Relaxed structures: Nb3Mn5Co3Al

One point defect at a time was put into Nb3Mn5Co3Al: Nb-on-Mn antisite (next to 3 Co, 3 Mn and 6 Nb); Mn vacancy (next to 3 Co and 3 Mn); Al-on-Nb antisite (next to 3 Al, 6 Co, 6 Mn and 1 Nb). The perfect cell has 36 atoms. Its lattice was held, and the atoms relaxed.

Nb3Mn5Co3Al (P3m1), relaxed in PBEsol:
{"group": "P3m1", "cell": {"a": 4.7, "c": 7.688}, "sites": [["Al", "1b", "1/3", "2/3", 0.88], ["Co", "3d", 0.0052, 0.5026, 0.1849], ["Mn", "1c", "2/3", "1/3", 0.428], ["Mn", "1c", "2/3", "1/3", 0.932], ["Mn", "3d", 0.3224, 0.1612, 0.6893], ["Nb", "1a", 0, 0, 0.3706], ["Nb", "1a", 0, 0, 0.9999], ["Nb", "1b", "1/3", "2/3", 0.5081]]}

A neutral Nb-on-Mn antisite (next to 3 Co, 3 Mn and 6 Nb) in Nb3Mn5Co3Al (P3m1), 36-atom cell, spin-polarized, relaxed in PBEsol:
{"group": "P31m", "cell": {"a": 8.141, "c": 7.688}, "sites": [["Al", "3c", 0, 0.6647, 0.1195], ["Co", "3c", 0, 0.8255, 0.8275], ["Co", "6d", 0.1648, 0.6669, 0.8151], ["Mn", "1a", 0, 0, 0.0692], ["Mn", "2b", "1/3", "2/3", 0.0673], ["Mn", "2b", "1/3", "2/3", 0.5712], ["Mn", "3c", 0, 0.1754, 0.3033], ["Mn", "6d", 0.1624, 0.4952, 0.3097], ["Nb", "1a", 0, 0, 0.5775], ["Nb", "3c", 0, 0.334, 0.0001], ["Nb", "3c", 0, 0.3429, 0.629], ["Nb", "3c", 0, 0.6624, 0.4883]]}

A neutral Nb-on-Mn antisite (next to 3 Co, 3 Mn and 6 Nb) in Nb3Mn5Co3Al (P3m1), 36-atom cell, spin-polarized, relaxed in r2SCAN (doubtful):
{"group": "P31m", "cell": {"a": 8.178, "c": 7.717}, "sites": [["Al", "3c", 0, 0.6629, 0.1214], ["Co", "3c", 0, 0.8236, 0.8302], ["Co", "6d", 0.1626, 0.6669, 0.8148], ["Mn", "1a", 0, 0, 0.067], ["Mn", "2b", "1/3", "2/3", 0.0565], ["Mn", "2b", "1/3", "2/3", 0.5715], ["Mn", "3c", 0, 0.1774, 0.309], ["Mn", "6d", 0.1661, 0.499, 0.3094], ["Nb", "1a", 0, 0, 0.5823], ["Nb", "3c", 0, 0.3348, 0.9971], ["Nb", "3c", 0, 0.3427, 0.6297], ["Nb", "3c", 0, 0.6629, 0.4876]]}

A neutral Mn vacancy (next to 3 Co and 3 Mn) in Nb3Mn5Co3Al (P3m1), 36-atom cell, relaxed in PBEsol:
{"group": "P31m", "cell": {"a": 8.141, "c": 7.688}, "sites": [["Al", "3c", 0, 0.6601, 0.1215], ["Co", "3c", 0, 0.8326, 0.8166], ["Co", "6d", 0.1638, 0.6662, 0.8189], ["Mn", "1a", 0, 0, 0.5748], ["Mn", "2b", "1/3", "2/3", 0.0717], ["Mn", "2b", "1/3", "2/3", 0.572], ["Mn", "3c", 0, 0.1652, 0.3018], ["Mn", "6d", 0.1609, 0.4912, 0.3114], ["Nb", "3c", 0, 0.3279, 0.9959], ["Nb", "3c", 0, 0.3361, 0.6253], ["Nb", "3c", 0, 0.6697, 0.4936]]}

A neutral Mn vacancy (next to 3 Co and 3 Mn) in Nb3Mn5Co3Al (P3m1), 36-atom cell, relaxed in r2SCAN:
{"group": "P31m", "cell": {"a": 8.178, "c": 7.717}, "sites": [["Al", "3c", 0, 0.6581, 0.1212], ["Co", "3c", 0, 0.8328, 0.8152], ["Co", "6d", 0.1638, 0.6663, 0.8199], ["Mn", "1a", 0, 0, 0.574], ["Mn", "2b", "1/3", "2/3", 0.0728], ["Mn", "2b", "1/3", "2/3", 0.5733], ["Mn", "3c", 0, 0.1651, 0.3001], ["Mn", "6d", 0.1606, 0.4908, 0.3116], ["Nb", "3c", 0, 0.3259, 0.9958], ["Nb", "3c", 0, 0.3373, 0.6252], ["Nb", "3c", 0, 0.6706, 0.4934]]}

A neutral Al-on-Nb antisite (next to 3 Al, 6 Co, 6 Mn and 1 Nb) in Nb3Mn5Co3Al (P3m1), 36-atom cell, spin-polarized, relaxed in PBEsol:
{"group": "P31m", "cell": {"a": 8.141, "c": 7.688}, "sites": [["Al", "1a", 0, 0, 0.9997], ["Al", "3c", 0, 0.3311, 0.1186], ["Co", "3c", 0, 0.4978, 0.8136], ["Co", "6d", 0.1626, 0.3321, 0.8156], ["Mn", "3c", 0, 0.6678, 0.5698], ["Mn", "3c", 0, 0.6689, 0.0672], ["Mn", "3c", 0, 0.8401, 0.3086], ["Mn", "6d", 0.1732, 0.6675, 0.3112], ["Nb", "1a", 0, 0, 0.636], ["Nb", "2b", "1/3", "2/3", 0.0015], ["Nb", "2b", "1/3", "2/3", 0.6344], ["Nb", "3c", 0, 0.3341, 0.4911]]}

A neutral Al-on-Nb antisite (next to 3 Al, 6 Co, 6 Mn and 1 Nb) in Nb3Mn5Co3Al (P3m1), 36-atom cell, spin-polarized, relaxed in r2SCAN (doubtful):
{"group": "P31m", "cell": {"a": 8.178, "c": 7.717}, "sites": [["Al", "1a", 0, 0, 0.0041], ["Al", "3c", 0, 0.3334, 0.1203], ["Co", "3c", 0, 0.4945, 0.8161], ["Co", "6d", 0.1603, 0.3313, 0.8158], ["Mn", "3c", 0, 0.6694, 0.573], ["Mn", "3c", 0, 0.6708, 0.0595], ["Mn", "3c", 0, 0.8341, 0.3098], ["Mn", "6d", 0.1713, 0.6647, 0.3122], ["Nb", "1a", 0, 0, 0.6316], ["Nb", "2b", "1/3", "2/3", 0.0059], ["Nb", "2b", "1/3", "2/3", 0.6327], ["Nb", "3c", 0, 0.3353, 0.4863]]}
